Relaxed structures: amorphous Ti39Zr32W29

A learned potential made each cell by melting and quenching, and DFT then relaxed it at 0 K.

A cell of the glass, with its volume free (39 Ti, 29 W and 32 Zr atoms), relaxed in r2SCAN:
100
Lattice="12.3436 0 0 0 12.3436 0 0 0 12.3436" pbc="T T T"
Ti 3.756 10.381 0.149
Zr 0.418 4.393 0.168
W 11.616 9.987 0.341
Ti 1.421 11.765 0.949
Zr 9.656 2.673 1.043
Ti 10.261 5.62 1.025
Zr 10.51 12.315 1.011
Ti 4.757 0.467 1.127
W 6.269 10.556 1.137
Ti 2.483 2.501 1.31
Ti 7.231 5.332 1.325
W 7.289 8.04 1.3
Zr 4.529 7.865 1.447
W 1.552 9.079 1.85
Ti 6.758 2.627 1.915
Ti 9.307 9.924 1.999
W 7.839 0.026 2.167
Zr 4.291 5.018 2.339
W 11.372 8.123 2.295
W 0.244 1.48 2.351
Zr 1.213 6.306 2.485
W 11.7 3.892 2.793
Ti 8.882 7.09 2.998
Zr 3.833 10.192 3.038
Ti 12.103 10.904 3.187
W 2.573 0.572 3.288
Ti 9.047 4.286 3.34
Ti 4.473 2.466 3.521
Ti 10.291 1.431 3.646
Zr 7.052 9.603 3.831
Zr 1.759 3.571 4.069
W 7.761 1.692 4.216
W 6.552 4.167 4.167
W 11.213 6.174 4.157
Zr 6.154 6.845 4.176
W 9.349 11.392 4.237
Zr 5.422 12.271 4.206
Zr 3.248 7.468 4.504
Ti 0.603 8.599 4.695
Ti 10.157 8.822 4.714
Zr 0.308 1.015 5.364
Ti 11.326 3.616 5.365
Zr 2.36 10.973 5.55
Zr 3.938 4.682 5.664
Ti 9.123 6.206 5.714
W 11.469 10.87 5.722
W 3.236 1.606 5.762
Ti 5.144 9.87 6.044
Ti 0.94 5.881 6.148
W 9.191 0.751 6.234
Zr 8.668 3.587 6.179
W 7.194 11.504 6.273
Zr 6.081 2.194 6.544
Ti 7.735 8.296 6.684
Ti 6.424 5.406 6.916
W 1.207 3.364 7.014
W 4.934 7.592 6.991
Ti 2.291 8.169 7.047
Zr 11.111 7.744 7.406
Ti 4.795 12.283 7.493
Ti 11.011 4.717 7.724
Zr 9.683 10.586 7.839
Ti 10.901 1.737 7.922
Zr 1.869 0.574 8.045
Zr 0.593 10.151 7.979
Ti 3.71 2.869 8.065
W 8.69 5.899 8.398
Zr 3.508 5.89 8.646
Ti 6.549 9.859 8.58
Zr 8.269 3.073 8.813
Zr 3.542 10.245 8.841
Zr 7.699 0.182 8.865
W 6.365 7.124 9.07
Ti 0.773 5.207 9.237
W 0.441 2.532 9.391
W 1.24 7.723 9.538
W 8.789 8.375 9.479
Ti 5.883 4.427 9.581
Ti 5.37 1.548 9.879
W 11.263 9.109 10.118
Ti 10.796 6.534 10.162
Zr 11.873 11.888 10.242
Ti 4.12 8.173 10.324
Zr 2.7 3.424 10.646
Zr 10.471 3.925 10.563
Ti 9.679 1.317 10.677
Zr 2.813 0.437 10.946
Ti 5.624 11.36 10.937
W 8.063 6.025 11.02
Ti 1.633 9.724 11.152
Ti 6.592 8.668 11.299
Zr 8.744 10.709 11.315
W 7.643 3.486 11.532
W 5.407 6.124 11.631
Ti 0.104 1.709 11.948
Zr 2.664 6.296 11.953
W 7.215 0.944 12.086
Zr 5.037 3.304 12.207
Ti 0.094 7.477 12.183
Ti 9.604 8.043 12.214

A cell of the glass, with its volume free (39 Ti, 29 W and 32 Zr atoms), relaxed in r2SCAN:
100
Lattice="12.3347 0 0 0 12.3347 0 0 0 12.3347" pbc="T T T"
Ti 1.371 7.81 0.165
W 3.548 9.362 0.18
Zr 6.283 1.687 0.583
W 1.029 2.559 0.635
W 3.474 1.924 0.924
Ti 11.058 8.525 1.057
Ti 10.674 4.083 1.307
Zr 9.146 1.411 1.531
Ti 3.755 6.696 1.508
Ti 8.298 8.766 1.531
W 7.803 4.078 1.777
Ti 0.568 5.591 1.848
W 1.242 0.337 1.982
Zr 4.254 11.519 1.956
W 6.638 6.483 2.141
Ti 1.359 10.155 2.052
Ti 11.16 11.422 2.145
W 5.569 8.927 2.26
Zr 4.697 4.16 2.421
Zr 7.507 11.248 2.822
Zr 9.637 6.363 2.91
Ti 2.955 8.745 2.867
Ti 1.747 3.402 2.956
Zr 11.675 2.074 3.115
W 6.883 2.041 3.345
Ti 3.223 1.415 3.541
W 9.896 9.464 3.564
Zr 0.292 7.63 3.672
W 9.4 3.491 3.91
Ti 2.323 5.536 4.189
Ti 11.839 4.844 4.403
Zr 6.993 5.05 4.534
Ti 2.667 11.143 4.489
Ti 5.407 0.223 4.629
Zr 9.692 0.292 4.592
Zr 4.628 7.078 4.583
Zr 7.562 8.201 4.576
W 5.011 9.909 4.593
Zr 12.21 10.299 4.847
Ti 0.821 0.798 5.043
Zr 4.781 3.071 5.223
Zr 10.582 7.437 5.742
W 7.858 2.373 5.764
W 1.728 3.313 5.921
Zr 7.245 11.153 6.005
Zr 2.342 8.613 6.076
Zr 10.94 2.513 6.194
Ti 3.267 0.884 6.297
Ti 9.719 10.093 6.315
Ti 9.136 5.012 6.459
Ti 3.686 5.114 6.818
Zr 0.804 5.969 6.779
Ti 5.847 8.762 7.004
W 6.138 6.366 7.113
Ti 4.266 10.814 7.132
W 1.571 11.16 7.126
W 11.427 11.966 7.123
W 6.374 3.898 7.44
Ti 8.994 0.414 7.515
Zr 6.091 1.001 7.8
W 0.995 1.523 7.801
Zr 8.575 7.97 7.883
Ti 12.131 9.073 7.888
Ti 3.781 2.618 8.251
W 11.918 3.782 8.312
Ti 3.66 7.427 8.282
Zr 8.985 3.142 8.618
Zr 7.288 10.526 8.997
W 2.979 0.032 9.077
Ti 1.995 4.312 9.06
Zr 10.547 6.131 9.12
Ti 10.108 10.682 9.204
W 10.989 1.366 9.304
W 4.601 5.098 9.419
W 7.589 5.298 9.409
Ti 1.137 6.753 9.718
Ti 6.205 7.384 9.667
Ti 0.321 11.599 9.716
Ti 1.958 9.462 9.803
Zr 4.639 9.907 9.946
W 6.331 2.838 10.032
Ti 1.278 1.905 10.389
Zr 8.25 0.731 10.535
Ti 5.094 0.406 10.61
W 11.666 8.629 10.555
Ti 3.837 2.774 10.929
Ti 11.733 3.949 10.943
Zr 8.748 8.54 10.907
W 3.676 7.181 10.983
Ti 8.694 3.338 11.576
Ti 2.513 12.063 11.822
Zr 5.79 4.916 12.035
W 11.491 6.377 12.01
Ti 11.525 0.889 12.057
Zr 2.353 4.874 12.101
W 0.309 10.463 12.136
Zr 8.68 6.073 12.196
Zr 9.696 10.942 12.194
W 6.024 7.893 12.267
Zr 6.536 10.668 12.262

A cell of the glass, with its volume free (39 Ti, 29 W and 32 Zr atoms), relaxed in r2SCAN:
100
Lattice="12.3369 0 0 0 12.3369 0 0 0 12.3369" pbc="T T T"
W 6.673 3.117 0.328
Ti 2.665 10.686 0.619
Zr 5.411 0.469 0.651
Zr 5.443 9.71 0.652
Zr 9.665 3.437 0.798
W 2.622 1.302 0.868
Ti 0.634 6.658 0.881
W 0.11 2.217 1.133
Ti 2.289 4.188 1.099
Ti 5.011 5.331 1.064
Zr 10.383 0.166 1.18
W 7.7 11.232 1.167
Zr 3.155 7.722 1.407
Zr 9.674 9.29 1.659
Zr 0.253 9.358 1.682
Zr 7.117 7.634 2.188
Ti 0.88 12.184 2.285
Ti 9.911 6.344 2.471
Zr 4.775 2.882 2.638
Ti 7.405 4.697 2.558
Zr 7.645 1.539 2.715
Zr 12.293 4.602 2.916
W 3.621 12.138 2.981
W 6.118 11.491 3.342
Ti 2.918 5.444 3.386
Ti 4.653 9.011 3.501
W 2.203 9.903 3.529
Zr 2.004 2.46 3.632
Zr 9.088 11.508 3.847
Ti 11.567 1.405 3.858
Zr 9.587 3.574 3.898
Ti 5.537 6.366 4.115
Zr 0.457 7.564 4.14
Zr 11.81 10.565 4.315
W 9.811 8.48 4.389
W 8.018 6.202 4.826
Ti 7.208 9.332 4.783
Ti 1.799 12.187 4.954
Ti 6.972 3.307 5.163
Zr 4.577 1.345 5.45
Ti 10.604 6.139 5.408
Ti 1.482 5.019 5.602
Zr 4.476 10.677 5.684
Zr 3.194 7.387 5.811
W 7.113 12.315 5.767
Zr 4.29 4.36 5.932
Ti 9.22 1.496 5.997
Zr 11.463 3.506 5.971
Ti 1.427 9.74 6.509
W 9.225 10.648 6.471
Ti 5.801 8.001 6.595
W 11.055 8.796 6.625
Zr 11.834 12.241 6.704
Zr 1.587 2.368 6.806
W 8.506 7.707 6.934
W 0.545 6.982 7.144
Ti 6.497 5.508 7.172
Zr 8.871 4.208 7.286
Ti 2.741 12.221 7.526
W 6.619 2.506 7.644
W 6.917 10.254 7.558
W 5.384 0.176 8.036
W 2.568 5.374 8.178
Ti 10.612 6.347 8.29
Ti 10.823 2.125 8.378
Ti 4.363 9.985 8.398
Ti 0.271 4.172 8.586
Zr 8.329 0.375 8.68
Zr 3.773 2.716 8.692
W 4.632 6.78 8.724
Ti 2.374 8.109 8.771
Ti 9.134 9.291 9.032
Ti 12.024 8.776 9.072
W 0.896 0.95 9.211
Zr 11.06 11.489 9.301
Ti 6.477 8.573 9.532
Zr 8.048 6.308 9.556
Ti 1.619 10.624 9.646
Zr 5.714 4.561 10.141
Ti 0.403 6.357 10.085
W 6.061 1.65 10.259
W 8.292 3.168 10.324
Ti 10.402 4.447 10.281
Ti 6.362 11.176 10.427
Zr 3.566 0.109 10.533
W 3.938 8.911 10.809
Ti 1.584 2.826 10.872
Ti 10.904 1.781 11.015
Zr 2.982 5.786 11.045
Ti 9.054 10.895 11.286
W 1.439 8.585 11.425
W 5.767 7.02 11.623
Ti 11.44 9.798 11.595
Zr 10.438 6.976 11.707
W 8.134 0.999 11.849
W 4.146 2.915 11.837
Ti 7.948 8.42 11.839
Ti 0.683 12.276 11.765
W 12.243 4.529 12.135
W 7.848 5.517 12.283

A cell of the glass, with its volume free (39 Ti, 29 W and 32 Zr atoms), relaxed in r2SCAN:
100
Lattice="12.3415 0 0 0 12.3415 0 0 0 12.3415" pbc="T T T"
W 8.192 0.565 0.174
Zr 4.012 10.683 0.186
Zr 9.771 10.079 0.445
W 3.429 5.74 0.506
W 9.774 2.426 0.595
Ti 5.271 1.021 0.702
W 5.121 8.117 0.879
Zr 7.925 7.792 1.047
W 0.002 9.114 1.226
W 11.463 4.202 1.288
Zr 6.721 10.707 1.535
W 5.908 5.662 1.577
Ti 0.781 6.348 1.574
Zr 11.853 0.577 1.74
Zr 2.633 0.901 1.704
Ti 1.653 3.765 1.686
Zr 8.73 4.904 1.738
Ti 2.57 8.524 1.659
Zr 4.56 3.351 2.163
W 10.606 7.511 2.409
Zr 7.322 2.271 2.804
Zr 9.222 12.237 2.801
Ti 1.49 10.832 2.887
W 4.085 10.361 2.99
W 10.4 2.675 3.31
Zr 3.485 6.315 3.309
Ti 8.71 9.331 3.313
Ti 11.348 10.228 3.43
Ti 5.05 0.474 3.485
Zr 5.95 8.304 3.527
Ti 0.636 7.859 3.821
Ti 0.865 2.149 3.884
Ti 10.899 5.379 3.951
Ti 8.272 6.563 4.127
Ti 5.923 4.971 4.328
Zr 1.184 4.773 4.505
W 7.119 11.213 4.452
Ti 11.563 0.377 4.687
W 8.68 3.959 4.843
Zr 3.519 2.83 5.026
W 10.545 8.114 5.022
Zr 2.678 12.146 5.081
Zr 2.866 8.915 5.193
W 9.736 10.82 5.429
Ti 8.77 1.237 5.451
Ti 6.377 2.717 5.642
Ti 11.22 3.235 5.921
W 7.909 8.579 5.86
W 5.543 7.263 6.011
Ti 5.341 10.045 5.989
W 5.485 0.357 6.148
W 3.136 6.222 6.323
Zr 0.211 10.305 6.266
W 9.979 5.903 6.487
Zr 0.37 6.821 6.571
Ti 7.341 5.345 6.675
Zr 0.834 1.355 6.922
W 7.784 11.141 7.101
W 1.802 3.937 7.223
Zr 4.604 3.933 7.646
W 2.821 11.138 7.552
W 3.645 1.299 7.735
Ti 9.175 3.37 7.73
Zr 10.28 0.191 7.807
Zr 10.105 9.05 7.839
Ti 7.035 1.393 7.971
Ti 3.882 8.606 7.954
Ti 11.788 4.541 8.349
Ti 7.077 8.712 8.352
Zr 5.404 6.427 8.677
Ti 1.254 8.794 8.661
W 2.341 5.911 8.792
Ti 8.833 6.267 8.766
Zr 5.393 11.277 8.819
Ti 0.581 12.05 9.239
Ti 11.593 2.243 9.416
W 7.054 3.964 9.439
Zr 11.73 6.979 9.412
Ti 2.16 2.746 9.498
Zr 8.574 11.003 9.927
Ti 5.165 2.04 10.013
Ti 2.786 10.397 9.98
Ti 8.419 1.709 10.182
W 8.899 8.285 10.441
Ti 11.45 9.79 10.421
Ti 4.435 4.666 10.72
W 3.16 0.529 10.788
Zr 9.731 4.3 10.818
Zr 3.783 7.664 10.776
Ti 6.329 9.232 11.076
Ti 10.693 0.258 11.244
W 6.227 12.197 11.151
Zr 0.954 4.892 11.263
Zr 6.924 6.213 11.263
Ti 1.156 8.092 11.493
Ti 0.46 2.094 11.922
W 3.2 2.846 12.023
Zr 10.694 6.937 12.089
Zr 0.981 11.316 12.056
Ti 6.849 3.241 12.152

A cell of the glass, with its volume free (39 Ti, 29 W and 32 Zr atoms), relaxed in r2SCAN:
100
Lattice="12.3429 0 0 0 12.3429 0 0 0 12.3429" pbc="T T T"
Zr 7.275 4.842 0.315
Ti 12.177 4.39 0.41
Ti 11.092 9.398 0.428
Ti 9.281 7.144 0.512
Zr 3.094 11.198 0.581
Zr 2.211 1.944 0.742
Zr 6.371 10.738 0.735
W 9.245 12.177 0.779
W 4.911 6.145 0.897
Zr 12.256 11.965 1.079
Ti 5.35 1.288 1.421
Ti 1.38 9.108 1.484
Ti 11.261 2.256 1.747
W 9.764 4.828 1.931
Ti 2.469 6.414 1.977
Ti 8.832 9.743 1.979
Ti 8.165 2.428 2.194
Zr 4.3 8.783 2.181
Zr 11.89 7.174 2.316
W 7.092 7.358 2.294
Zr 4.441 3.898 2.406
Ti 1.097 3.863 2.681
Ti 7.459 12.144 2.921
Ti 4.685 11.532 3.09
Ti 11.387 10.213 3.221
Ti 7.472 4.92 3.339
W 10.021 0.351 3.36
Ti 2.912 1.568 3.514
Ti 0.155 0.753 3.739
Ti 4.858 6.457 3.797
Zr 9.457 7.446 3.781
W 6.703 9.479 3.766
Zr 1.875 10.695 3.939
W 5.58 1.719 4.011
W 2.118 7.869 4.117
Zr 10.266 3.285 4.195
Ti 2.594 5.171 4.651
Zr 12.097 5.713 4.788
W 8.074 1.545 5.004
Ti 0.656 3.018 5.249
Zr 9.04 10.602 5.161
Ti 6.954 7.117 5.287
W 6.349 11.532 5.367
Ti 6.049 4.211 5.516
Ti 12.006 8.557 5.463
Zr 4.45 9.141 5.462
Ti 3.815 12.285 5.568
W 11.747 11.12 5.841
Ti 8.967 5.353 5.874
Ti 3.387 2.939 6.042
W 1.304 0.553 6.087
Ti 10.644 1.09 6.296
W 5.694 1.605 6.628
W 1.912 7.397 6.629
Ti 4.395 6.101 6.653
W 10.992 3.826 6.957
Zr 2.084 10.275 7.083
W 8.025 3.146 7.244
W 7.949 0.194 7.325
W 1.534 4.79 7.252
Zr 9.321 7.855 7.258
W 11.65 6.47 7.436
W 6.959 5.888 7.748
Zr 7.047 9.22 7.667
W 0.547 2.362 7.983
W 12.094 9.215 8.119
Zr 5.211 11.278 8.104
Ti 5.108 3.791 8.203
Zr 3.166 0.923 8.294
Zr 9.879 10.841 8.253
Ti 9.496 5.168 8.609
Zr 4.292 8.228 8.571
Ti 0.086 12.124 8.562
W 6.441 1.631 9.137
W 3.197 5.626 9.058
Zr 9.73 1.95 9.205
W 1.417 7.562 9.187
Zr 12.254 4.776 9.698
Zr 2.331 3.09 9.914
W 7.429 3.999 9.868
W 2.946 10.482 9.917
Zr 10.692 7.557 10.027
W 8.003 6.745 10.209
Ti 5.468 6.031 10.293
Zr 7.821 11.894 10.285
Ti 5.511 9.84 10.591
Ti 0.491 9.924 10.716
Ti 1.505 0.236 10.868
Ti 10.829 11.864 10.947
Zr 4.599 0.347 10.995
Zr 8.676 9.506 11.046
Ti 12.06 2.155 11.102
Zr 4.931 3.345 11.329
Ti 9.856 4.762 11.388
Zr 3.331 8.11 11.562
Ti 7.195 1.777 11.786
Zr 2.558 5.092 11.899
Zr 0.323 7.092 11.969
W 9.636 2.216 12.124
Ti 6.441 7.881 12.155

A cell of the glass, with its volume free (39 Ti, 29 W and 32 Zr atoms), relaxed in r2SCAN:
100
Lattice="12.3515 0 0 0 12.3515 0 0 0 12.3515" pbc="T T T"
W 11.151 1.697 0.093
Ti 7.086 5.919 0.164
W 2.985 7.716 0.153
Zr 1.79 0.648 0.321
Zr 8.137 0.709 0.421
Ti 10.86 9.075 0.365
W 0.903 3.544 0.609
W 8.684 3.589 0.663
W 0.376 6.552 0.672
Ti 9.948 6.336 0.909
W 7.79 8.225 1.221
W 1.059 9.675 1.236
Ti 2.91 5.198 1.337
W 11.388 11.799 1.281
Zr 4.655 1.132 1.523
W 8.883 10.693 1.84
Ti 5.4 4.108 1.928
Ti 10.93 3.927 1.951
Zr 4.039 9.941 2
Ti 5.036 6.953 2.083
Ti 2.56 2.728 2.528
Ti 9.449 1.019 2.75
W 12.299 1.78 2.672
W 7.251 2.49 2.67
W 2.337 7.374 2.676
Zr 7.881 5.595 2.825
W 12.101 7.908 2.804
Ti 6.656 12.028 2.76
Ti 0.827 4.995 3.047
Zr 1.812 12.088 3.129
Ti 9.397 8.301 3.2
Zr 11.294 10.436 3.633
Zr 6.598 9.079 3.741
Ti 10.84 6.133 4.121
Ti 1.823 9.545 4.076
Ti 3.617 5.124 4.18
Zr 9.716 3.392 4.392
Zr 4.892 1.958 4.481
W 4.07 8.081 4.526
Ti 8.4 10.991 4.759
Ti 0.114 3.424 4.884
Ti 5.991 6.398 5.014
Zr 4.328 11.14 4.99
Zr 11.13 0.671 5.082
Ti 2.032 1.739 5.139
W 7.062 4.019 5.113
Ti 1.464 6.801 5.179
Zr 7.717 1.374 5.379
Ti 8.714 6.044 5.628
Zr 11.724 8.455 6.019
Ti 8.63 8.621 5.953
Zr 1.288 11.413 6.307
Ti 11.696 5.425 6.525
Ti 4.944 4.027 6.636
W 2.674 8.815 6.653
Ti 10.3 10.68 6.679
Zr 2.093 4.269 6.873
W 3.874 6.406 6.886
Zr 5.739 8.628 7.008
Ti 3.814 1.154 7.221
Zr 6.369 11.701 7.199
Zr 0.066 2.046 7.345
Zr 9.441 3.683 7.468
W 7.094 5.776 7.486
Zr 9.158 0.679 7.958
W 3.712 10.842 8.041
Zr 9.782 6.967 8.205
Zr 6.646 2.516 8.314
Zr 0.913 6.998 8.266
W 11.648 11.726 8.515
Zr 8.378 9.932 8.691
Ti 1.388 9.856 8.808
Ti 1.781 0.252 9.05
Ti 11.898 4.395 8.999
Ti 3.704 3.391 9.215
Ti 5.518 5.268 9.282
Zr 3.691 7.895 9.537
Ti 11.185 9.207 9.545
Ti 6.892 7.555 9.698
Ti 5.622 10.167 9.745
W 11.406 1.587 9.841
W 7.157 0.106 10.048
Zr 4.368 0.756 10.141
Zr 8.548 5.051 10.272
Ti 8.901 2.26 10.405
Ti 1.301 2.566 10.396
W 11.262 6.686 10.718
Zr 1.877 5.442 10.768
Zr 9.856 11.576 10.911
W 0.956 8.425 11.026
W 9.015 8.034 11.058
Ti 0.191 11.192 11.176
Zr 3.085 10.452 11.31
Ti 11.161 4.187 11.524
Zr 6.258 2.908 11.562
W 4.625 5.616 11.741
W 7.609 10.152 11.702
W 3.458 3.149 12.004
Ti 5.505 8.465 12.069
W 5.646 11.556 12.231
